Relaxed structures: Pnma Ca2Si(100) on R-3 ZnGeO3(0001)

1 cell of Ca2Si(100) on 2 of ZnGeO3(0001), with [010] along [1-210]; the film is strained by +3.2% and −4.4% in the plane and +0.7% along its normal. The learned potential PET-MAD placed the film on the substrate, for up to three pairs of terminations. DFT then relaxed up to 6 Å on each side of the interface, with the rest of the substrate held and the rest of the film rigid, and the same atoms of each slab alone.

The interface (24 Ca, 16 Ge, 48 O, 12 Si and 16 Zn atoms), relaxed in r2SCAN+rVV10:
116
Lattice="4.9655 0 0 0 8.6005 0 0 0 53.76" pbc="T T F"
Zn 2.484 4.299 6.947
Zn 0.002 8.6 6.947
O 1.858 0.025 7.224
O 4.014 1.595 7.223
O 1.577 2.681 7.227
O 4.341 4.325 7.224
O 1.531 5.895 7.223
O 4.059 6.981 7.227
Ge 4.965 2.866 8.183
Ge 2.482 7.166 8.183
Ge 2.483 1.433 8.341
Ge 0 5.733 8.341
O 0.867 1.595 9.333
O 3.433 2.75 9.335
O 0.666 4.253 9.335
O 3.349 5.896 9.333
O 0.95 7.05 9.335
O 3.148 8.553 9.335
Zn 2.483 4.299 10.155
Zn 0.001 8.599 10.155
Zn 0 2.867 11.049
Zn 2.483 7.167 11.049
O 1.509 0.121 11.837
O 4.107 1.246 11.837
O 1.833 2.933 11.837
O 3.991 4.421 11.837
O 1.624 5.546 11.837
O 4.316 7.234 11.837
Ge 2.483 1.433 12.745
Ge 0 5.734 12.745
Ge 0 0 13.042
Ge 2.483 4.3 13.042
O 3.342 0.187 13.951
O 0.974 1.313 13.951
O 3.133 2.8 13.951
O 0.859 4.487 13.951
O 3.457 5.613 13.951
O 0.65 7.101 13.951
Zn 0 2.867 14.728
Zn 2.483 7.167 14.728
Zn 2.483 1.433 15.655
Zn 0 5.734 15.655
O 4.316 1.5 16.433
O 1.509 2.988 16.433
O 4.107 4.113 16.433
O 1.833 5.8 16.433
O 3.991 7.288 16.433
O 1.624 8.413 16.433
Ge 0 0 17.341
Ge 2.483 4.3 17.341
Ge 0 2.867 17.638
Ge 2.483 7.167 17.638
O 0.65 1.367 18.547
O 3.342 3.054 18.547
O 0.974 4.179 18.547
O 3.133 5.667 18.547
O 0.859 7.354 18.547
O 3.457 8.48 18.547
Zn 2.485 1.428 19.309
Zn 4.961 5.739 19.273
Zn 2.486 4.311 20.265
Zn 0.007 8.58 20.293
O 3.99 1.56 20.988
O 1.618 2.686 21.033
O 4.345 4.35 20.998
O 4.09 6.973 21.035
O 1.823 0.03 21.074
O 1.565 5.863 21.087
Ge 4.958 2.849 21.922
Ge 0.015 5.737 22.132
Ge 2.505 7.177 22.105
Ge 2.488 1.411 22.204
O 0.868 1.599 23.133
O 3.44 2.745 23.104
O 3.181 8.585 23.135
O 0.616 4.271 23.188
O 3.436 5.894 23.179
O 0.924 6.985 23.209
Zn 2.474 4.329 23.986
Zn 0.021 8.585 24.064
Ca 4.937 2.715 24.939
Ca 4.932 5.958 25.192
Si 2.469 4.214 26.362
Si 4.945 8.56 26.516
Ca 2.461 1.349 27.046
Ca 2.459 6.677 28.027
Ca 4.944 3.582 28.392
Ca 4.945 0.126 29.443
Si 2.463 1.633 30.082
Si 4.947 5.931 30.229
Ca 2.462 4.443 30.887
Ca 2.463 7.852 31.947
Ca 4.949 2.381 32.205
Ca 4.946 5.79 33.264
Si 2.463 4.308 33.921
Si 4.947 0.005 34.051
Ca 2.465 1.492 34.708
Ca 2.465 6.684 35.769
Ca 4.944 3.556 36.024
Ca 4.948 0.145 37.084
Si 2.465 1.627 37.748
Si 4.947 5.931 37.872
Ca 2.462 4.443 38.531
Ca 2.463 7.852 39.591
Ca 4.949 2.381 39.848
Ca 4.946 5.79 40.907
Si 2.463 4.308 41.565
Si 4.947 0.005 41.694
Ca 2.465 1.5 42.288
Ca 2.47 6.686 43.418
Ca 4.948 3.567 43.758
Ca 4.949 0.233 44.686
Si 2.466 1.587 45.22
Si 4.941 6.003 45.787
Ca 2.458 4.179 46.361
Ca 2.458 7.725 46.869

The strained slab of Pnma Ca2Si(100) alone (24 Ca and 12 Si atoms), relaxed in r2SCAN+rVV10:
36
Lattice="4.9655 0 0 0 8.6005 0 0 0 35.84" pbc="T T F"
Ca 4.945 2.512 6.932
Ca 4.945 6.066 7.409
Si 2.462 4.215 8.009
Si 4.946 0.047 8.595
Ca 2.463 1.392 9.112
Ca 2.463 6.646 10.029
Ca 4.947 3.53 10.402
Ca 4.946 0.111 11.518
Si 2.463 1.631 12.142
Si 4.947 5.91 12.236
Ca 2.463 4.422 12.895
Ca 2.464 7.831 13.955
Ca 4.95 2.36 14.212
Ca 4.946 5.769 15.272
Si 2.463 4.286 15.929
Si 4.947 8.584 16.058
Ca 2.465 1.47 16.716
Ca 2.465 6.663 17.776
Ca 4.944 3.535 18.032
Ca 4.948 0.124 19.092
Si 2.466 1.605 19.756
Si 4.947 5.91 19.88
Ca 2.463 4.422 20.538
Ca 2.464 7.831 21.599
Ca 4.95 2.36 21.856
Ca 4.946 5.769 22.915
Si 2.463 4.286 23.572
Si 4.947 8.584 23.702
Ca 2.466 1.478 24.296
Ca 2.47 6.665 25.426
Ca 4.948 3.546 25.766
Ca 4.949 0.211 26.694
Si 2.466 1.566 27.227
Si 4.941 5.982 27.794
Ca 2.458 4.157 28.368
Ca 2.458 7.704 28.877
